Relaxed surfaces of Y2Mg2Zn15 (R-3m)

Miller indices refer to the conventional cell with roughly a = 9.1 Å, c = 13.3 Å. A slab's termination, or an adsorbate's site, needn't be the most stable one. Unless it was free, the lattice is the bulk crystal's, which may come from another functional.

A (0001) slab (6 Mg, 6 Y and 45 Zn atoms), relaxed in r2SCAN with the first 19 atoms held:
57
Lattice="8.9666 0 0 -4.4833 7.7653 0 0 0 27.1862" pbc="T T F"
Y 0 5.177 12.027
Zn 2.657 0 12.147
Zn 6.31 0 12.147
Zn -1.328 2.301 12.147
Zn 1.328 2.301 12.147
Zn -3.155 5.465 12.147
Zn 3.155 5.465 12.147
Y 4.483 2.588 12.266
Mg 0 0 13.511
Zn 4.483 0.08 14.137
Zn 2.311 3.843 14.137
Zn 6.656 3.843 14.137
Zn 0 2.588 14.335
Zn -2.242 6.471 14.335
Zn 2.242 6.471 14.335
Zn 2.311 1.334 14.533
Zn 6.656 1.334 14.533
Zn 4.483 5.097 14.533
Mg 0 5.177 15.159
Zn 3.129 0.185 7.702
Zn 5.837 0.185 7.702
Zn 1.725 2.617 7.702
Zn 7.241 2.617 7.702
Zn 3.079 4.962 7.702
Zn 5.887 4.962 7.702
Y 0 0 7.762
Y 0 5.177 8.001
Mg 4.483 2.588 8.657
Zn 0 2.664 9.807
Zn -2.176 6.433 9.807
Zn 2.176 6.433 9.807
Zn 2.287 1.321 9.933
Zn 6.679 1.321 9.933
Zn 4.483 5.124 9.933
Zn -2.205 3.904 10.158
Zn 2.205 3.904 10.158
Zn 0 7.723 10.158
Mg 0 0 10.794
Y 4.483 2.588 16.357
Zn -1.35 2.891 16.507
Zn 1.35 2.891 16.507
Zn -2.655 5.151 16.507
Zn 2.655 5.151 16.507
Zn -1.305 7.489 16.507
Zn 1.305 7.489 16.507
Y 0 0 16.664
Zn 2.273 1.313 18.473
Zn 6.693 1.313 18.473
Zn 4.483 5.14 18.473
Mg 0 5.177 18.467
Zn 0 2.429 18.746
Zn -2.38 6.551 18.746
Zn 2.38 6.551 18.746
Zn 4.483 0.081 18.764
Zn 2.312 3.842 18.764
Zn 6.655 3.842 18.764
Mg 4.483 2.588 19.724

A (0001) slab (6 Mg, 6 Y and 45 Zn atoms), relaxed in r2SCAN with the first 23 atoms held:
57
Lattice="8.9666 0 0 -4.4833 7.7653 0 0 0 27.8056" pbc="T T F"
Mg 4.483 2.588 11.401
Zn 0 2.668 12.027
Zn -2.173 6.431 12.027
Zn 2.173 6.431 12.027
Zn 2.242 1.294 12.225
Zn 6.725 1.294 12.225
Zn 4.483 5.177 12.225
Zn -2.173 3.923 12.423
Zn 2.173 3.923 12.423
Zn 0 7.685 12.423
Mg 0 0 13.049
Y 0 5.177 14.294
Zn 2.657 0 14.414
Zn 6.31 0 14.414
Zn -1.328 2.301 14.414
Zn 1.328 2.301 14.414
Zn -3.155 5.465 14.414
Zn 3.155 5.465 14.414
Y 4.483 2.588 14.533
Mg 0 0 15.778
Zn 4.483 0.08 16.404
Zn 2.311 3.843 16.404
Zn 6.656 3.843 16.404
Mg 4.483 2.588 7.14
Zn 2.165 1.25 7.84
Zn 6.801 1.25 7.84
Zn -2.164 3.927 7.831
Zn 2.164 3.927 7.831
Zn 4.483 5.265 7.84
Zn 0 7.676 7.831
Zn 0 2.602 8.136
Zn -2.23 6.464 8.136
Zn 2.23 6.464 8.136
Y 0 0 9.93
Zn 3.178 0.282 10.08
Zn 5.789 0.282 10.08
Zn 1.833 2.611 10.08
Zn 7.133 2.611 10.08
Zn 3.138 4.872 10.08
Zn 5.828 4.872 10.08
Y 0 5.177 10.056
Zn 0 2.596 16.619
Zn -2.235 6.467 16.619
Zn 2.235 6.467 16.619
Zn 2.289 1.322 16.865
Zn 6.678 1.322 16.865
Zn 4.483 5.122 16.865
Mg 0 5.177 17.468
Y 4.483 2.588 18.559
Y 0 0 18.797
Zn -1.338 2.895 18.894
Zn 1.338 2.895 18.894
Zn -2.645 5.159 18.894
Zn 2.645 5.159 18.894
Zn -1.307 7.476 18.894
Zn 1.307 7.476 18.894
Mg 0 5.177 20.212

A (01-12) slab (6 Mg, 6 Y and 45 Zn atoms), relaxed in r2SCAN:
57
Lattice="6.7794 0 0 0 8.9666 0 0 0 30.3413" pbc="T T F"
Zn 6.14 6.984 7.776
Mg 0.035 4.357 8.55
Zn 4.142 5.775 8.641
Zn 0.465 0.035 8.675
Y 3.842 8.92 8.728
Zn 4.108 3.106 8.77
Zn 1.614 6.757 9.071
Zn 1.741 2.071 9.25
Zn 5.965 1.848 9.961
Zn 2.469 4.485 10.139
Zn 5.895 7.239 10.298
Mg 5.14 4.494 11.033
Zn 3.344 6.789 11.077
Zn 3.345 2.22 11.23
Zn 0.881 3.177 11.584
Zn 0.92 5.859 11.643
Zn 4.52 0.021 11.674
Y 1.22 0.027 11.753
Zn 5.505 2.258 12.606
Zn 5.451 6.657 12.704
Y 3.049 4.467 13.592
Zn 3.343 1.314 13.717
Zn 6.434 4.459 13.667
Zn 3.294 7.607 13.691
Mg 5.949 0.004 14.11
Zn 0.862 2.3 14.196
Zn 0.85 6.638 14.225
Zn 5.08 2.643 15.171
Zn 5.08 6.282 15.171
Zn 1.691 8.959 15.171
Zn 2.519 2.3 16.145
Zn 2.531 6.638 16.117
Mg 4.211 0.004 16.231
Zn 0.038 1.314 16.624
Y 0.332 4.467 16.75
Zn 3.726 4.459 16.674
Zn 0.087 7.607 16.651
Zn 4.71 6.657 17.638
Zn 4.655 2.258 17.736
Y 2.161 0.027 18.589
Zn 5.64 0.021 18.668
Zn 2.461 5.859 18.698
Zn 2.5 3.177 18.757
Zn 0.036 2.22 19.111
Mg 5.02 4.494 19.308
Zn 0.037 6.789 19.265
Zn 4.265 7.239 20.044
Zn 0.912 4.485 20.202
Zn 4.195 1.848 20.38
Zn 1.64 2.071 21.091
Zn 1.767 6.757 21.271
Zn 6.052 3.106 21.571
Y 6.319 8.92 21.613
Zn 2.916 0.035 21.667
Zn 6.019 5.775 21.7
Mg 3.346 4.357 21.791
Zn 4.021 6.984 22.566

A (10-11) slab (4 Mg, 4 Y and 30 Zn atoms), relaxed in r2SCAN with the first 14 atoms held:
38
Lattice="6.7794 0 0 -0.8496 6.7259 0 0 0 28.2808" pbc="T T F"
Zn 5.505 1.124 11.687
Zn 0.86 2.322 12.666
Zn 3.734 5.581 12.666
Y 0.355 5.664 12.74
Zn 3.323 1.276 13.048
Zn 5.08 3.269 13.048
Zn 2.521 3.755 13.947
Mg 5.961 0.721 14.334
Zn 1.691 1.498 15.029
Zn 0.058 3.491 15.029
Zn 4.655 4.861 15.029
Zn 2.474 6.231 15.029
Mg 4.199 2.275 15.723
Zn 0.011 5.967 16.111
Mg -0.593 6.5 7.472
Zn 2.547 0.936 8.391
Zn 0.787 2.762 8.383
Zn 5.32 4.082 8.391
Zn 3.288 5.599 8.383
Mg 5.107 1.475 8.839
Zn 0.908 5.177 9.392
Zn 0.926 0.954 10.37
Zn 5.099 5.688 10.37
Y 3.03 3.306 10.65
Zn -0.407 3.382 10.703
Zn 2.523 6.706 10.703
Zn 0.061 1.736 17.047
Zn 4.215 6.448 17.047
Y 2.165 4.068 17.205
Zn 2.556 0.629 17.376
Zn 5.626 4.112 17.376
Zn 4.682 1.849 18.577
Y -0.521 6.436 19.332
Zn -0.125 3.053 19.528
Zn 2.885 6.468 19.528
Zn 2.315 2.013 19.596
Zn 4.223 4.177 19.596
Zn 1.724 4.457 20.189

A (10-14) slab (8 Mg, 8 Y and 60 Zn atoms), relaxed in r2SCAN with the first 28 atoms held:
76
Lattice="8.9666 0 0 0 11.241 0 0 0 26.8053" pbc="T T F"
Zn 2.242 6.133 11.29
Zn 6.725 6.133 11.29
Mg 0 7.646 11.545
Zn 0 4.79 11.643
Y 4.483 10.515 11.684
Zn 1.328 10.296 11.906
Zn 7.638 10.296 11.906
Zn 2.173 3.789 12.496
Zn 6.794 3.789 12.496
Zn 4.483 2.557 12.802
Zn 2.657 8.177 12.802
Zn 6.31 8.177 12.802
Zn 2.173 1.324 13.108
Zn 6.794 1.324 13.108
Zn 1.328 6.058 13.698
Zn 7.638 6.058 13.698
Y 4.483 5.84 13.92
Zn 0 0.323 13.961
Mg 0 8.709 14.059
Zn 2.242 10.221 14.314
Zn 6.725 10.221 14.314
Mg 4.483 0.493 14.568
Y 0 3.362 14.708
Zn 4.483 8.879 14.666
Zn 3.155 3.144 14.93
Zn 5.812 3.144 14.93
Zn 2.311 7.878 15.519
Zn 6.656 7.878 15.519
Mg 0 0.311 7.707
Zn 1.332 8.82 7.812
Zn 7.635 8.82 7.812
Mg 4.483 3.604 8.12
Y 4.483 8.973 8.112
Zn 0 3.177 8.22
Zn 2.175 1.938 8.297
Zn 6.791 1.938 8.297
Zn 4.483 0.836 8.744
Y 0 6.326 8.782
Zn 3.188 6.309 8.779
Zn 5.779 6.309 8.779
Zn 2.312 10.879 9.297
Zn 6.655 10.879 9.297
Zn 1.946 4.127 9.599
Zn 7.021 4.127 9.599
Zn 0 9.795 9.82
Zn 2.336 8.497 10.19
Zn 6.63 8.497 10.19
Zn 3.118 1.978 10.701
Zn 5.849 1.978 10.701
Y 0 1.711 10.94
Mg 4.483 4.564 10.884
Zn 4.483 7.441 11.004
Zn 1.835 1.039 15.783
Zn 7.131 1.039 15.783
Zn 2.212 5.36 16.026
Zn 6.755 5.36 16.026
Zn 0 6.67 15.974
Zn 3.206 10.203 16.628
Zn 5.761 10.203 16.628
Zn 4.483 4.413 16.8
Y 0 9.879 16.946
Zn 2.096 3.066 17.365
Zn 6.87 3.066 17.365
Zn 0 1.694 17.609
Mg 4.483 1.74 17.607
Y 4.483 7.549 17.65
Mg 0 4.684 18.069
Zn 1.325 7.206 18.226
Zn 7.642 7.206 18.226
Zn 2.119 0.567 18.421
Zn 6.848 0.567 18.421
Zn 2.869 5.207 18.581
Zn 6.098 5.207 18.581
Zn 2.346 9.318 18.973
Zn 6.62 9.318 18.973
Zn 4.483 10.598 18.987

A (01-15) slab (10 Mg, 10 Y and 75 Zn atoms), relaxed in r2SCAN with the first 38 atoms held:
95
Lattice="8.9666 0 0 4.4833 13.6624 0 0 0 27.2814" pbc="T T F"
Zn 2.242 3.682 11.431
Zn 6.725 3.682 11.431
Zn 6.31 10.513 11.431
Zn 11.623 10.513 11.431
Zn 2.173 1.129 12.085
Zn 6.794 1.129 12.085
Zn 8.967 2.444 12.058
Y 4.483 8.023 12.147
Zn 7.638 8.334 12.168
Zn 10.295 8.334 12.168
Mg 4.483 2.72 12.626
Zn 4.483 0.004 12.675
Mg 8.967 10.951 12.723
Zn 3.155 5.337 13.181
Zn 5.812 5.337 13.181
Y 8.967 5.648 13.202
Zn 4.483 11.227 13.291
Zn 6.656 12.542 13.264
Zn 11.277 12.542 13.264
Zn 1.827 3.157 13.919
Zn 7.14 3.157 13.919
Zn 6.725 9.989 13.919
Zn 11.208 9.989 13.919
Zn 8.967 8.75 14.546
Y 8.967 0.667 14.635
Zn 6.794 7.435 14.573
Zn 11.139 7.435 14.573
Zn 3.155 0.978 14.656
Zn 5.812 0.978 14.656
Mg 4.483 9.027 15.114
Mg 4.483 3.595 15.211
Zn 4.483 6.311 15.162
Zn 5.812 11.643 15.669
Zn 12.122 11.643 15.669
Y 8.967 11.954 15.69
Zn 8.967 3.871 15.779
Zn 2.173 5.186 15.752
Zn 6.794 5.186 15.752
Mg 8.964 3.726 7.38
Mg 4.482 12.005 7.563
Zn 8.965 1.022 7.727
Zn 7.576 6.207 8.352
Zn 10.356 6.208 8.353
Zn 8.965 12.475 8.431
Zn 6.688 13.592 8.426
Zn 11.24 13.591 8.421
Y 4.483 6.704 8.499
Zn 2.862 4.192 8.853
Zn 6.103 4.19 8.851
Zn 6.661 11.069 8.869
Zn 11.272 11.068 8.869
Zn 1.395 2.1 9.546
Zn 7.568 2.097 9.548
Zn 4.484 9.846 9.485
Zn 6.618 8.493 9.624
Zn 11.316 8.492 9.626
Y 4.482 1.677 9.719
Mg 8.967 9.991 9.751
Mg 8.967 4.539 10.147
Zn 8.966 7.289 10.235
Zn 7.632 12.647 10.755
Zn 10.301 12.648 10.754
Y 4.483 13.012 10.775
Zn 4.484 4.944 10.886
Zn 2.299 6.243 10.887
Zn 6.667 6.243 10.886
Zn 7.12 9.456 16.418
Zn 10.815 9.456 16.417
Zn 2.197 2.647 16.473
Zn 6.77 2.647 16.473
Zn 2.309 0.081 16.91
Zn 6.659 0.081 16.91
Zn 4.484 1.407 16.963
Zn 3.173 7.341 17.063
Zn 5.795 7.342 17.062
Y 8.966 6.996 17.158
Zn 4.484 12.724 17.559
Mg 8.967 1.853 18.02
Y 4.484 4.581 18.115
Mg 4.484 10.023 18.18
Zn 6.876 11.458 18.179
Zn 11.06 11.457 18.178
Zn 7.638 4.309 18.327
Zn 10.297 4.311 18.324
Zn 8.967 10.064 18.291
Zn 2.819 2.106 18.997
Zn 6.149 2.106 18.997
Zn 6.864 8.847 18.975
Zn 11.071 8.848 18.977
Zn 2.288 6.337 19.339
Zn 6.68 6.336 19.338
Zn 4.484 7.575 19.442
Y 8.968 13.26 19.351
Zn 5.946 13.618 19.423
Zn 11.989 13.617 19.423
